Relaxed structures from a DFT study of these cases:
- an O vacancy with added N near the interface of amorphous HfO2 on amorphous In2O3
- an O vacancy near the interface of amorphous HfO2 on amorphous In2O3

They can include metastable forms and reference structures, such as a clean host or a free molecule. Learned potentials proposed many of the starting structures, and made any amorphous part.

A periodic cell (Hf40In52NO157, charge +3), relaxed in r2SCAN:
250
Lattice="11 0 0 0 11 0 0 0 26.2338" pbc="T T T"
Hf 7.722 8.124 0.219
Hf 5.616 5.451 0.317
O 9.526 7.175 0.291
O 5.807 9.464 0.279
O 10.95 4.551 0.378
In 1.798 5.644 0.493
O 3.902 6.394 0.49
O 1.019 0.838 0.575
In 9.805 0.225 0.664
O 7.691 0.888 0.755
O 2.67 3.657 0.989
O 2.734 9.672 1.118
In 4.241 8.263 1.314
In 5.678 0.341 1.395
In 0.698 2.897 1.414
O 3.732 1.265 1.588
O 6.495 7.145 1.586
O 8.642 9.377 1.653
O 9.851 1.982 1.942
In 10.733 8.314 1.859
In 7.867 2.858 2.027
O 1.512 7.192 2.009
O 5.559 4.598 2.107
In 2.067 0.155 2.451
O 6.042 2.013 2.654
In 4.149 3.076 2.663
O 0.902 4.704 2.886
O 0.163 10.165 3.054
O 8.139 4.692 3.153
O 1.281 1.929 3.326
O 4.278 7.474 3.346
In 7.473 9.28 3.322
O 5.569 10.203 3.275
In 6.267 6.072 3.439
In 10.08 5.37 3.565
In 2.334 6.421 3.721
O 10.041 7.482 3.722
In 10.21 1.458 3.994
O 8.177 1.999 4.094
O 3.441 4.541 4.111
O 7.121 7.65 4.446
O 2.612 10.575 4.534
In 6.264 0.984 4.598
O 4.242 2.049 4.648
In 1.541 3.593 4.616
In 4.194 9.079 4.782
O 10.367 3.438 4.909
In 0.714 9.551 5.004
O 7.838 10.47 4.977
O 2.207 8.039 5.18
In 8.066 3.755 5.257
O 6.267 5.152 5.408
O 1.234 5.585 5.519
O 9.159 5.534 5.623
In 8.891 7.551 5.582
O 10.628 0.451 5.768
In 4.704 3.774 5.788
In 3.119 0.923 6.129
O 6.586 2.525 6.194
O 5.033 10.791 6.186
O 1.739 2.634 6.48
O 10.334 8.859 6.494
O 4.558 8.009 6.615
In 8.911 10.482 6.715
In 10.71 4.755 6.815
In 2.495 6.758 6.897
O 4.015 5.267 7.155
In 5.887 6.423 7.164
O 7.587 8.003 7.164
O 4.119 2.403 7.484
In 0.219 1.587 7.574
O 9.719 3.092 7.718
O 1.815 10.989 7.661
In 5.619 9.47 7.83
In 5.944 1.516 7.9
O 7.338 10.911 8.101
O 1.331 5.106 8.188
In 2.782 3.7 8.399
O 9.609 5.883 8.353
O 1.56 7.749 8.436
O 10.012 0.013 8.532
In 0.454 9.446 8.589
O 7.028 5.24 8.693
O 4.648 0.039 9.077
In 8.114 7.232 9.064
O 5.947 7.808 9.069
O 1.402 2.241 9.367
In 8.882 4.067 9.42
In 0.304 6.399 9.513
In 2.652 0.506 9.636
O 6.447 2.406 9.723
O 9.99 8.226 9.748
O 3.937 4.533 9.95
In 8.474 0.261 10.002
In 5.915 4.413 10.257
O 1.361 10.107 10.448
O 9.265 2.159 10.609
O 10.505 4.763 10.645
O 3.68 7.848 10.854
O 6.704 10.224 10.86
In 5.48 0.931 10.956
In 0.324 2.831 11.132
In 5.696 8.299 11.091
O 7.732 7.415 11.2
In 3.059 5.845 11.264
O 3.547 1.412 11.38
O 7.662 4.484 11.419
O 1.135 6.839 11.476
In 9.602 8.324 11.793
In 2.071 8.755 11.841
O 1.946 4.112 11.889
O 9.116 10.39 11.864
O 5.446 5.92 12.176
O 6.745 1.375 12.519
In 8.291 2.781 12.512
O 0.857 1.484 12.781
In 0.155 5.42 12.79
In 7.516 6.078 12.899
In 2.829 2.482 13.047
O 10.228 3.608 13.032
N 4.302 6.211 13.042
O 6.042 8.763 13.133
O 0.225 8.938 13.126
In 7.307 10.449 13.179
O 9.486 6.8 13.285
In 10.457 10.89 13.401
O 3.3 9.146 13.47
O 4.073 5.04 13.87
O 9.199 1.503 14.023
O 7.211 3.59 14.306
O 1.625 3.715 14.41
O 3.726 1.168 14.532
O 8.929 9.431 14.526
Hf 4.787 8.155 14.625
Hf 0.087 2.518 14.681
O 6.403 6.217 14.717
O 0.754 6.296 14.666
In 2.374 10.5 14.742
O 6.929 0.336 15.14
Hf 10.521 7.984 15.07
O 0.548 0.449 15.17
Hf 5.517 4.293 15.182
Hf 2.392 5.343 15.481
O 1.299 8.793 15.555
Hf 8.004 2.145 15.691
O 9.683 3.552 15.702
O 6.423 8.546 15.81
O 3.473 7.062 15.911
O 3.682 3.765 15.998
O 3.985 9.73 15.978
Hf 4.994 0.616 16.184
O 9.129 6.462 16.181
O 6 2.53 16.388
Hf 8.129 9.988 16.451
O 9.206 0.754 16.585
Hf 7.174 6.852 16.625
O 0.915 2.371 16.672
O 10.061 9.17 16.82
O 5.822 5.248 16.916
Hf 2.372 8.459 17.221
Hf 9.424 4.7 17.311
O 1.813 5 17.32
Hf 0.145 0.701 17.455
O 6.317 10.723 17.488
O 3.688 1.098 17.605
O 8.147 3.143 17.579
Hf 2.634 3.018 17.692
O 7.894 8.341 17.804
O 1.566 10.292 17.802
O 0.788 7.423 18.005
Hf 6.393 3.857 18.232
O 7.757 5.553 18.35
O 4.487 3.354 18.593
O 10.687 4.443 18.755
Hf 10.041 8.571 18.837
O 8.578 10.336 18.79
O 10.118 1.549 19.041
O 1.547 1.568 18.983
O 3.264 8.967 19.028
Hf 6.642 9.643 19.119
Hf 1.278 5.8 19.332
O 5.895 7.781 19.286
Hf 2.976 0.052 19.366
O 3.212 6.229 19.529
O 2.177 3.836 19.606
O 9.073 7.234 19.931
O 4.991 10.599 19.949
Hf 0.274 2.897 20.135
O 6.161 4.449 20.191
O 10.592 9.909 20.218
Hf 7.183 6.406 20.286
Hf 8.974 0.576 20.419
Hf 4.064 7.669 20.449
O 7.219 1.794 20.548
O 0.513 7.425 20.518
Hf 4.122 3.594 20.554
O 3.724 1.628 20.768
O 7.252 10.219 21.035
O 0.342 4.886 21.145
O 2.002 10.675 21.19
O 8.492 5.096 21.287
O 9.607 2.457 21.35
O 5.497 6.707 21.491
Hf 5.665 0.728 21.551
Hf 0.892 9.052 21.714
Hf 9.953 6.493 21.828
Hf 7.487 3.465 21.852
O 1.135 2.424 21.959
O 3.234 4.691 21.966
O 7.825 7.545 22.025
O 2.808 8.037 21.985
O 5.404 2.795 22.179
O 9.356 0.09 22.363
O 10.042 8.491 22.61
O 4.281 10.898 22.736
Hf 2.5 1.024 22.809
Hf 8.081 9.531 22.883
Hf 1.359 4.408 22.99
O 0.732 6.456 23.109
O 6.47 4.789 23.16
Hf 10.25 1.742 23.301
Hf 6.458 6.814 23.393
O 6.81 0.32 23.494
O 8.247 2.8 23.557
Hf 4.464 4.366 23.615
O 6.174 8.84 23.63
O 0.834 0.563 23.814
O 3.005 2.793 23.791
O 1.183 9.016 23.8
O 9.313 6.241 23.897
O 4.554 6.414 23.943
O 10.802 3.614 23.974
Hf 2.628 7.287 23.974
O 2.504 5.199 24.495
Hf 5.028 10.283 24.546
Hf 10.479 7.856 24.678
O 8.592 8.981 24.784
O 3.141 0.411 24.861
O 3.527 8.884 24.934
O 9.356 1.091 25.032
Hf 7.424 1.744 25.104
In 9.391 4.66 25.264
O 6.922 6.536 25.39
O 4.981 3.85 25.506
Hf 1.766 10.088 25.539
O 5.477 1.106 25.574
O 1.27 7.329 25.567
In 3.519 2.23 25.865
O 7.797 3.603 26.194
O 10.872 9.491 26.225

A periodic cell (Hf40In52NO157, charge +2, net moment 1 μB), relaxed in r2SCAN:
250
Lattice="11 0 0 0 11 0 0 0 26.2338" pbc="T T T"
Hf 7.72 8.131 0.2
Hf 5.629 5.454 0.298
O 9.527 7.172 0.27
O 5.817 9.472 0.264
O 10.959 4.564 0.377
In 1.81 5.652 0.48
O 3.914 6.399 0.476
O 1.022 0.848 0.573
In 9.808 0.236 0.657
O 7.698 0.904 0.75
O 2.683 3.671 0.985
O 2.743 9.685 1.107
In 4.246 8.272 1.291
In 5.686 0.353 1.387
In 0.713 2.91 1.408
O 3.742 1.282 1.589
O 6.506 7.144 1.57
O 8.656 9.382 1.628
In 10.743 8.313 1.847
O 9.856 2.003 1.931
In 7.874 2.885 2.03
O 1.52 7.191 1.997
O 5.578 4.595 2.09
In 2.079 0.161 2.447
O 6.062 2.017 2.652
In 4.171 3.08 2.679
O 0.927 4.704 2.89
O 0.195 10.141 3.034
O 8.162 4.715 3.17
O 5.586 10.207 3.244
O 1.293 1.946 3.31
O 4.293 7.467 3.317
In 7.481 9.289 3.289
In 6.26 6.078 3.427
In 10.11 5.367 3.595
In 2.348 6.42 3.704
O 10.023 7.464 3.693
In 10.226 1.502 3.98
O 8.195 2.033 4.098
O 3.467 4.543 4.133
O 7.107 7.668 4.422
O 2.651 10.579 4.507
In 6.293 0.986 4.596
In 1.565 3.594 4.631
O 4.29 2.045 4.657
In 4.223 9.067 4.763
O 10.377 3.481 4.923
O 7.886 10.48 4.934
In 0.762 9.576 5
O 2.236 8.039 5.154
In 8.069 3.789 5.268
O 6.266 5.13 5.374
O 1.249 5.601 5.501
In 8.883 7.594 5.543
O 10.704 0.482 5.711
O 9.156 5.571 5.719
In 4.717 3.753 5.832
In 3.183 0.885 6.142
O 5.072 10.731 6.129
O 6.632 2.512 6.211
O 1.824 2.579 6.437
O 10.331 8.886 6.439
O 4.572 7.956 6.581
In 8.984 10.565 6.661
In 10.741 4.813 6.844
In 2.594 6.734 6.862
O 7.569 7.934 7.135
In 5.947 6.398 7.158
O 4.104 5.229 7.256
O 4.177 2.375 7.504
In 0.337 1.605 7.563
O 1.877 10.912 7.637
O 9.854 3.142 7.774
In 5.684 9.438 7.788
In 6.028 1.517 7.934
O 7.388 10.873 8.047
O 1.484 5.005 8.076
O 1.521 7.7 8.34
O 10.114 0.124 8.419
In 2.905 3.631 8.568
O 7.118 5.242 8.616
O 9.783 5.899 8.629
In 0.409 9.398 8.577
O 4.707 10.993 9.029
In 8.153 7.242 9.055
O 5.922 7.796 9.052
O 1.515 2.114 9.425
In 9.089 4.017 9.532
In 0.66 6.197 9.533
In 2.7 0.311 9.649
O 9.561 8.815 9.58
O 6.409 2.438 9.746
In 8.615 10.866 9.944
In 5.992 4.467 10.194
O 3.877 4.318 10.268
O 1.407 9.911 10.45
O 9.282 1.968 10.594
O 0.076 4.468 10.676
O 6.733 10.13 10.842
In 5.555 0.869 10.911
O 3.627 7.573 11.124
In 5.698 8.144 11.087
In 0.281 2.43 11.166
O 7.861 7.398 11.171
O 7.917 4.414 11.315
O 0.441 7.147 11.312
O 3.585 1.228 11.389
O 5.717 5.969 11.69
In 9.694 8.276 11.714
In 3.677 5.599 11.929
O 9.149 10.322 11.944
In 1.998 8.507 11.964
In 8.278 2.679 12.462
O 6.714 1.306 12.552
In 0.07 5.451 12.739
O 0.903 1.288 12.809
In 7.527 6.028 12.81
O 10.258 3.539 12.966
In 3.155 2.252 13.133
O 6.002 8.755 13.109
O 2.091 5.978 13.174
In 7.315 10.385 13.17
O 4.374 3.988 13.278
O 9.46 6.775 13.324
O 0.249 8.852 13.307
O 3.28 9.182 13.493
In 10.406 10.753 13.529
O 9.222 1.464 14.009
O 1.678 3.516 14.051
O 7.256 3.553 14.26
O 3.731 0.982 14.635
Hf 0.085 2.442 14.593
O 6.348 6.163 14.581
O 8.881 9.426 14.551
Hf 4.793 8.371 14.672
In 2.297 10.384 14.837
Hf 5.452 4.234 14.974
O 0.307 5.994 15.111
Hf 10.471 7.856 15.119
O 6.926 0.335 15.157
O 0.523 0.387 15.24
Hf 2.14 5.155 15.216
N 3.714 6.613 15.195
O 1.382 8.549 15.635
Hf 7.992 2.138 15.654
O 9.711 3.503 15.654
O 6.497 8.601 15.77
O 3.584 3.764 15.897
O 3.966 9.765 16.074
Hf 4.988 0.637 16.247
O 8.958 6.469 16.153
O 5.96 2.562 16.317
O 3.887 7.21 16.408
Hf 8.117 9.977 16.456
O 9.214 0.755 16.591
O 0.954 2.424 16.568
Hf 7.059 6.847 16.582
O 5.76 5.234 16.801
O 10.024 9.09 16.805
Hf 9.427 4.724 17.191
O 1.839 5.063 17.281
Hf 0.153 0.787 17.438
Hf 2.285 8.465 17.408
O 8.123 3.194 17.498
O 6.322 10.73 17.51
Hf 2.62 3.138 17.648
O 3.68 1.134 17.653
O 7.827 8.329 17.839
O 1.513 10.31 17.813
Hf 6.35 3.91 18.124
O 0.693 7.454 18.097
O 7.692 5.576 18.307
O 4.453 3.408 18.564
O 10.649 4.452 18.702
Hf 9.954 8.593 18.836
O 8.569 10.335 18.793
O 1.513 1.637 18.943
O 10.089 1.575 19.034
Hf 6.623 9.655 19.135
O 3.209 9.049 19.165
Hf 1.227 5.802 19.317
O 5.839 7.816 19.326
Hf 2.969 0.134 19.386
O 3.149 6.321 19.476
O 2.159 3.887 19.61
O 9.079 7.195 19.92
O 4.992 10.676 19.936
Hf 0.244 2.931 20.121
O 6.153 4.445 20.143
Hf 7.168 6.396 20.232
O 10.556 9.91 20.233
Hf 8.971 0.585 20.42
Hf 4.117 3.625 20.531
Hf 4.042 7.666 20.485
O 7.22 1.794 20.566
O 0.517 7.417 20.589
O 3.692 1.669 20.775
O 7.242 10.237 21.041
O 0.3 4.893 21.139
O 1.959 10.728 21.204
O 9.595 2.475 21.345
O 8.457 5.118 21.289
O 5.487 6.659 21.483
Hf 5.66 0.753 21.551
Hf 0.873 9.075 21.711
Hf 7.472 3.477 21.836
Hf 9.935 6.509 21.825
O 3.224 4.719 21.95
O 1.113 2.448 21.957
O 7.809 7.58 21.992
O 2.802 8.058 22.019
O 5.391 2.818 22.161
O 9.349 0.109 22.369
O 10.031 8.508 22.617
O 4.269 10.917 22.73
Hf 2.483 1.047 22.809
Hf 8.073 9.542 22.878
Hf 1.345 4.426 22.984
O 0.702 6.451 23.143
O 6.465 4.785 23.176
Hf 10.241 1.767 23.295
Hf 6.471 6.811 23.363
O 6.801 0.328 23.5
O 8.234 2.8 23.541
Hf 4.454 4.386 23.602
O 6.168 8.842 23.622
O 0.825 0.591 23.828
O 2.995 2.817 23.785
O 1.173 9.033 23.801
O 9.272 6.264 23.886
O 4.557 6.43 23.937
O 10.786 3.641 23.974
Hf 2.629 7.303 23.981
O 2.505 5.212 24.489
Hf 5.029 10.297 24.534
Hf 10.479 7.867 24.67
O 8.591 9 24.781
O 3.141 0.429 24.859
O 3.527 8.899 24.933
O 9.355 1.118 25.034
Hf 7.424 1.764 25.1
In 9.392 4.701 25.274
O 6.921 6.548 25.372
O 4.982 3.858 25.49
Hf 1.763 10.105 25.534
O 5.478 1.118 25.573
O 1.272 7.348 25.571
In 3.526 2.245 25.862
O 7.796 3.63 26.194
O 10.872 9.501 26.217

A periodic cell (Hf40In52NO157, charge +2, net moment 1 μB), relaxed in r2SCAN:
250
Lattice="11 0 0 0 11 0 0 0 26.2338" pbc="T T T"
Hf 7.717 8.139 0.212
Hf 5.601 5.472 0.311
O 9.523 7.17 0.276
O 5.819 9.476 0.264
O 10.958 4.578 0.396
In 1.802 5.674 0.524
O 3.897 6.426 0.505
O 1.035 0.844 0.57
In 9.812 0.238 0.657
O 7.703 0.897 0.752
O 2.69 3.679 0.984
O 2.761 9.684 1.114
In 5.696 0.353 1.392
In 0.726 2.912 1.402
In 4.275 8.284 1.35
O 3.751 1.28 1.587
O 6.495 7.169 1.596
O 8.654 9.38 1.636
O 9.872 2.003 1.914
In 10.736 8.328 1.862
In 7.887 2.876 2.031
O 1.517 7.222 2.031
O 5.577 4.601 2.089
In 2.094 0.162 2.451
O 6.072 2.019 2.65
In 4.176 3.076 2.675
O 0.952 4.729 2.879
O 0.188 10.169 3.037
O 8.17 4.703 3.146
O 5.589 10.188 3.233
O 1.316 1.952 3.298
In 7.478 9.253 3.296
In 6.318 6.037 3.437
O 4.291 7.47 3.356
In 10.112 5.369 3.562
In 2.362 6.431 3.729
O 10.005 7.475 3.689
In 10.249 1.479 3.957
O 8.217 2.01 4.085
O 3.482 4.529 4.124
O 7.101 7.647 4.447
O 2.653 10.572 4.502
In 6.306 0.966 4.585
O 4.3 2.018 4.637
In 1.576 3.6 4.619
In 4.227 9.061 4.8
O 10.402 3.472 4.864
O 7.89 10.46 4.926
In 0.758 9.577 4.999
O 2.23 8.05 5.195
In 8.129 3.736 5.303
O 6.314 5.09 5.382
O 1.283 5.603 5.503
O 9.178 5.558 5.642
In 8.884 7.577 5.565
O 10.707 0.474 5.703
In 4.755 3.723 5.8
In 3.186 0.878 6.129
O 5.08 10.705 6.138
O 6.658 2.463 6.203
O 1.827 2.598 6.442
O 10.332 8.876 6.446
O 4.567 7.94 6.616
In 8.978 10.557 6.657
In 10.758 4.859 6.818
In 2.59 6.744 6.902
O 7.535 7.931 7.139
O 4.099 5.213 7.181
In 5.945 6.366 7.152
In 0.311 1.615 7.546
O 4.199 2.334 7.458
O 9.785 3.143 7.618
O 1.873 10.932 7.63
In 5.677 9.392 7.836
In 6.024 1.434 7.905
O 1.466 5.035 8.104
O 7.397 10.801 8.063
O 10.107 0.112 8.4
In 2.891 3.623 8.445
O 9.806 6.02 8.43
O 1.577 7.711 8.433
In 0.433 9.408 8.547
O 7.202 5.192 8.56
In 8.188 7.263 9.026
O 4.695 10.96 9.026
O 5.893 7.722 9.091
O 1.486 2.177 9.369
In 9.011 3.974 9.38
In 2.696 0.4 9.628
In 0.581 6.207 9.556
O 9.646 8.789 9.624
O 6.517 2.308 9.705
O 4.043 4.264 10.011
In 8.636 10.889 9.972
In 6.063 4.357 10.096
O 1.425 9.962 10.418
O 10.645 4.588 10.54
O 9.396 1.921 10.598
O 6.718 10.056 10.848
In 5.545 0.819 10.924
In 0.385 2.721 11.15
O 7.914 7.379 11.129
In 5.705 8.033 11.148
O 7.888 4.26 11.239
O 3.577 1.221 11.383
O 0.603 7.076 11.435
O 3.606 7.405 11.446
O 5.772 5.867 11.625
In 9.757 8.25 11.73
In 3.694 5.346 11.761
O 1.917 4.244 11.903
In 2.011 8.635 11.905
O 9.123 10.296 11.972
In 8.344 2.586 12.416
O 6.759 1.243 12.529
In 7.693 5.866 12.586
In 0.221 5.397 12.793
O 0.942 1.471 12.854
In 2.951 2.419 13.03
O 10.243 3.588 13
O 5.881 8.765 13.144
O 4.447 3.851 13.184
O 0.216 8.966 13.245
In 7.282 10.316 13.162
O 9.475 6.733 13.308
O 3.171 9.276 13.511
In 10.422 10.884 13.47
O 9.232 1.505 14.053
O 7.281 3.499 14.236
O 1.61 3.841 14.42
O 6.451 6.023 14.413
N 5.079 6.27 14.399
O 3.692 1.151 14.646
O 0.774 6.376 14.649
O 8.863 9.404 14.589
Hf 0.118 2.587 14.663
Hf 4.618 8.397 14.705
In 2.269 10.578 14.817
Hf 5.422 4.123 14.901
Hf 10.483 7.994 15.07
O 6.9 0.325 15.162
O 0.471 0.509 15.243
Hf 2.329 5.419 15.607
O 1.22 8.867 15.641
Hf 7.981 2.154 15.65
O 9.694 3.556 15.73
O 6.362 8.481 15.763
O 3.629 3.887 16.007
O 3.322 7.185 16.006
O 3.885 9.805 16.114
Hf 4.966 0.661 16.229
O 9.103 6.448 16.172
O 5.939 2.549 16.33
Hf 8.096 10.016 16.474
O 9.158 0.76 16.625
Hf 7.177 6.872 16.602
O 0.917 2.423 16.684
O 5.858 5.278 16.698
O 9.995 9.156 16.86
Hf 9.385 4.698 17.318
Hf 2.288 8.52 17.296
O 1.687 5.04 17.37
Hf 0.103 0.768 17.463
O 6.272 10.694 17.502
O 8.068 3.178 17.55
O 3.664 1.167 17.664
Hf 2.601 3.055 17.714
O 7.811 8.332 17.824
O 1.5 10.361 17.869
Hf 6.306 3.961 18.095
O 0.72 7.455 18.07
O 7.689 5.604 18.325
O 4.439 3.441 18.579
O 10.615 4.467 18.804
O 8.538 10.332 18.818
Hf 9.995 8.6 18.861
O 1.504 1.623 19.011
O 10.069 1.588 19.055
O 3.194 9.013 19.112
Hf 6.599 9.652 19.147
O 5.836 7.808 19.334
Hf 2.938 0.103 19.397
Hf 1.216 5.831 19.383
O 3.158 6.265 19.533
O 2.142 3.88 19.623
O 9.054 7.228 19.931
O 4.965 10.647 19.954
O 6.145 4.468 20.138
Hf 0.239 2.927 20.154
Hf 7.149 6.41 20.275
O 10.556 9.933 20.251
Hf 8.949 0.59 20.434
Hf 4.025 7.678 20.478
O 7.208 1.794 20.586
Hf 4.115 3.642 20.551
O 0.488 7.446 20.581
O 3.699 1.676 20.774
O 7.218 10.235 21.058
O 0.31 4.915 21.18
O 1.969 10.721 21.22
O 8.46 5.121 21.293
O 9.585 2.482 21.365
O 5.469 6.693 21.508
Hf 5.641 0.756 21.554
Hf 0.866 9.089 21.738
Hf 7.468 3.481 21.844
Hf 9.915 6.522 21.848
O 1.107 2.458 21.987
O 3.211 4.718 21.973
O 7.803 7.574 22.016
O 2.782 8.056 22.017
O 5.384 2.832 22.171
O 9.335 0.115 22.379
O 10.02 8.518 22.63
O 4.262 10.924 22.742
Hf 2.481 1.056 22.828
Hf 8.06 9.554 22.894
Hf 1.336 4.434 23.017
O 6.46 4.8 23.17
O 0.689 6.472 23.162
Hf 10.235 1.772 23.306
Hf 6.46 6.821 23.393
O 6.793 0.33 23.511
O 8.222 2.802 23.545
Hf 4.45 4.391 23.617
O 6.161 8.848 23.637
O 0.819 0.587 23.826
O 2.993 2.822 23.805
O 1.167 9.038 23.816
O 9.262 6.269 23.898
O 10.774 3.645 23.998
O 4.553 6.432 23.968
Hf 2.622 7.309 23.996
O 2.498 5.223 24.507
Hf 5.025 10.303 24.547
Hf 10.476 7.873 24.685
O 8.585 9.006 24.794
O 3.136 0.433 24.868
O 3.524 8.908 24.925
O 9.353 1.115 25.035
Hf 7.423 1.767 25.109
In 9.388 4.716 25.299
O 6.916 6.547 25.396
O 4.984 3.868 25.5
O 5.477 1.126 25.581
O 1.273 7.359 25.59
Hf 1.77 10.102 25.553
In 3.53 2.247 25.872
O 7.807 3.619 26.196
O 10.87 9.503 26.227

A periodic cell (Hf40In52NO157, charge +1), relaxed in r2SCAN:
250
Lattice="11 0 0 0 11 0 0 0 26.2338" pbc="T T T"
O 7.738 3.716 0.022
O 10.872 9.509 -0.002
Hf 7.722 8.125 0.234
Hf 5.772 5.375 0.344
O 9.543 7.186 0.297
O 5.79 9.413 0.311
O 10.971 4.567 0.401
O 4.026 6.326 0.443
In 1.861 5.633 0.461
O 1.014 0.847 0.565
In 9.784 0.232 0.653
O 7.682 0.917 0.741
O 2.701 3.66 0.977
O 2.736 9.698 1.087
In 4.148 8.207 1.273
In 5.686 0.302 1.419
In 0.726 2.9 1.403
O 3.748 1.264 1.594
O 6.663 7.005 1.589
O 8.647 9.406 1.631
In 10.795 8.291 1.848
O 9.862 1.988 1.925
O 1.641 7.21 1.97
In 7.874 2.852 2.068
O 5.605 4.527 2.131
In 2.091 0.148 2.453
O 6.078 1.957 2.678
In 4.189 3.033 2.701
O 0.98 4.722 2.88
O 0.223 10.111 3.036
O 8.185 4.661 3.176
O 1.315 1.935 3.287
O 4.333 7.443 3.3
In 7.502 9.233 3.306
O 5.614 10.169 3.272
In 6.345 5.996 3.457
In 10.124 5.324 3.56
In 2.39 6.39 3.71
O 10.049 7.433 3.664
In 10.252 1.462 3.967
O 8.223 1.986 4.119
O 3.502 4.503 4.133
O 7.13 7.62 4.444
O 2.679 10.544 4.487
In 6.317 0.93 4.615
In 1.598 3.572 4.623
O 4.306 1.996 4.656
O 10.427 3.449 4.85
In 4.261 9.027 4.776
O 7.916 10.431 4.932
In 0.798 9.552 5.011
O 2.272 8.011 5.167
In 8.152 3.696 5.359
O 6.336 5.051 5.397
O 1.304 5.579 5.495
O 9.206 5.526 5.641
In 8.916 7.54 5.558
O 10.709 0.429 5.689
In 4.767 3.691 5.831
In 3.198 0.838 6.136
O 5.097 10.675 6.135
O 6.66 2.426 6.233
O 1.824 2.531 6.418
O 10.36 8.835 6.435
O 4.598 7.909 6.601
In 8.983 10.506 6.668
In 10.787 4.823 6.81
In 2.62 6.701 6.892
O 7.584 7.887 7.137
O 4.125 5.188 7.193
In 5.971 6.335 7.162
In 0.314 1.558 7.532
O 4.196 2.302 7.476
O 9.765 3.099 7.556
O 1.873 10.845 7.583
In 5.697 9.347 7.842
In 6.019 1.382 7.928
O 1.497 4.962 8.074
O 7.402 10.753 8.068
O 10.111 0.053 8.393
O 9.824 5.982 8.433
O 1.543 7.639 8.391
In 2.91 3.567 8.52
O 7.206 5.125 8.538
In 0.406 9.335 8.533
O 4.7 10.9 9.001
In 8.184 7.2 9.054
O 5.96 7.675 9.085
O 1.501 2.079 9.335
In 9.017 3.955 9.325
In 0.623 6.114 9.546
In 2.693 0.281 9.59
O 6.484 2.255 9.731
O 9.607 8.764 9.654
O 4.042 4.278 10.047
In 8.624 10.792 10.007
In 6.058 4.316 10.105
O 10.701 4.445 10.446
O 1.393 9.874 10.383
O 9.408 1.784 10.556
O 6.692 10.025 10.852
In 5.519 0.786 10.954
In 0.399 2.592 11.128
O 3.618 7.39 11.147
O 7.926 4.199 11.171
O 7.928 7.241 11.171
In 5.712 7.972 11.163
O 3.534 1.075 11.358
O 0.57 6.964 11.426
O 5.815 5.808 11.616
In 9.716 8.163 11.745
O 1.957 4.112 11.836
In 2.027 8.512 11.831
In 3.72 5.344 11.87
O 9.021 10.201 12.093
In 8.371 2.507 12.295
O 6.741 1.241 12.566
In 0.296 5.256 12.739
In 7.641 5.673 12.697
O 0.92 1.386 12.852
O 10.245 3.516 12.923
In 2.936 2.339 12.985
O 4.62 3.516 13.061
O 5.83 8.741 13.17
O 0.165 8.876 13.192
In 7.186 10.298 13.23
O 9.416 6.652 13.373
O 3.082 9.033 13.522
In 10.35 10.786 13.581
O 9.197 1.527 13.998
N 3.916 6.018 13.977
O 7.3 3.909 14.138
O 5.394 6.157 14.22
O 1.597 3.808 14.366
O 0.796 6.312 14.539
O 3.636 1.042 14.587
Hf 0.119 2.55 14.661
Hf 4.541 8.07 14.689
In 2.23 10.454 14.728
Hf 5.269 4.164 14.804
O 9 9.393 14.873
Hf 10.414 7.786 14.953
O 6.951 0.366 15.183
O 0.491 0.479 15.232
Hf 7.96 2.331 15.507
Hf 2.397 5.458 15.49
O 9.702 3.683 15.623
O 1.026 8.781 15.677
O 6.278 8.251 15.792
O 3.607 3.847 15.973
O 3.833 9.725 16.001
Hf 4.935 0.61 16.138
O 5.929 2.583 16.153
O 9.121 6.599 16.34
O 3.351 7.154 16.269
O 9.187 1.06 16.535
O 0.915 2.444 16.641
O 5.999 5.34 16.614
Hf 8.215 10.303 16.622
Hf 7.115 7.077 17.038
Hf 2.292 8.572 17.234
Hf 9.391 4.743 17.274
O 8.039 3.237 17.433
O 1.765 5.061 17.361
O 10.165 9.877 17.366
O 6.117 10.499 17.394
Hf 0.111 0.737 17.49
O 3.754 1.198 17.64
Hf 2.573 3.094 17.66
O 1.682 10.467 17.799
O 8.138 8.592 17.927
Hf 6.298 4.017 18.021
O 0.722 7.468 18.062
O 7.757 5.534 18.437
O 4.436 3.505 18.535
O 10.632 4.469 18.759
O 8.128 10.888 18.778
Hf 10.137 8.555 18.908
O 1.529 1.651 18.997
O 6.035 7.665 18.962
O 10.1 1.601 19.091
O 3.231 9.033 19.052
Hf 6.565 9.7 19.136
Hf 2.976 0.149 19.331
Hf 1.252 5.821 19.318
O 2.148 3.887 19.619
O 3.174 6.259 19.603
O 9.05 7.237 19.977
O 4.954 10.601 20.009
Hf 0.245 2.952 20.135
O 6.119 4.496 20.153
Hf 7.187 6.395 20.322
O 10.411 9.962 20.28
Hf 8.908 0.669 20.441
Hf 3.974 7.763 20.434
Hf 4.122 3.664 20.511
O 0.484 7.528 20.538
O 7.169 1.843 20.675
O 3.747 1.692 20.759
O 0.322 4.946 21.148
O 7.207 10.212 21.099
O 1.941 10.759 21.176
O 8.501 5.113 21.312
O 9.576 2.521 21.39
O 5.53 6.991 21.395
Hf 5.643 0.769 21.596
Hf 0.841 9.151 21.738
Hf 9.936 6.537 21.845
Hf 7.449 3.521 21.875
O 1.113 2.481 21.969
O 3.218 4.721 21.953
O 2.758 8.125 21.96
O 7.853 7.544 22.102
O 5.365 2.856 22.235
O 9.311 0.155 22.424
O 10.028 8.541 22.649
Hf 2.475 1.081 22.803
O 4.242 10.932 22.761
Hf 8.093 9.569 22.895
Hf 1.351 4.447 22.979
O 6.409 4.921 23.058
O 0.757 6.505 23.088
Hf 10.23 1.8 23.31
Hf 6.376 6.924 23.385
O 6.777 0.41 23.536
O 8.21 2.923 23.616
Hf 4.441 4.409 23.594
O 6.168 8.933 23.644
O 0.811 0.603 23.801
O 2.981 2.837 23.797
O 4.471 6.49 23.797
O 1.169 9.062 23.81
O 9.378 6.256 23.934
Hf 2.584 7.331 23.947
O 10.811 3.659 23.995
O 2.501 5.232 24.498
Hf 4.998 10.323 24.568
Hf 10.47 7.885 24.699
O 8.589 9.014 24.811
O 3.118 0.463 24.865
O 3.509 8.916 24.931
O 9.338 1.187 25.056
Hf 7.388 1.795 25.112
In 9.402 4.681 25.295
O 6.894 6.585 25.337
O 5.041 3.85 25.451
Hf 1.75 10.14 25.539
O 5.458 1.108 25.624
O 1.27 7.34 25.575
In 3.55 2.261 25.866
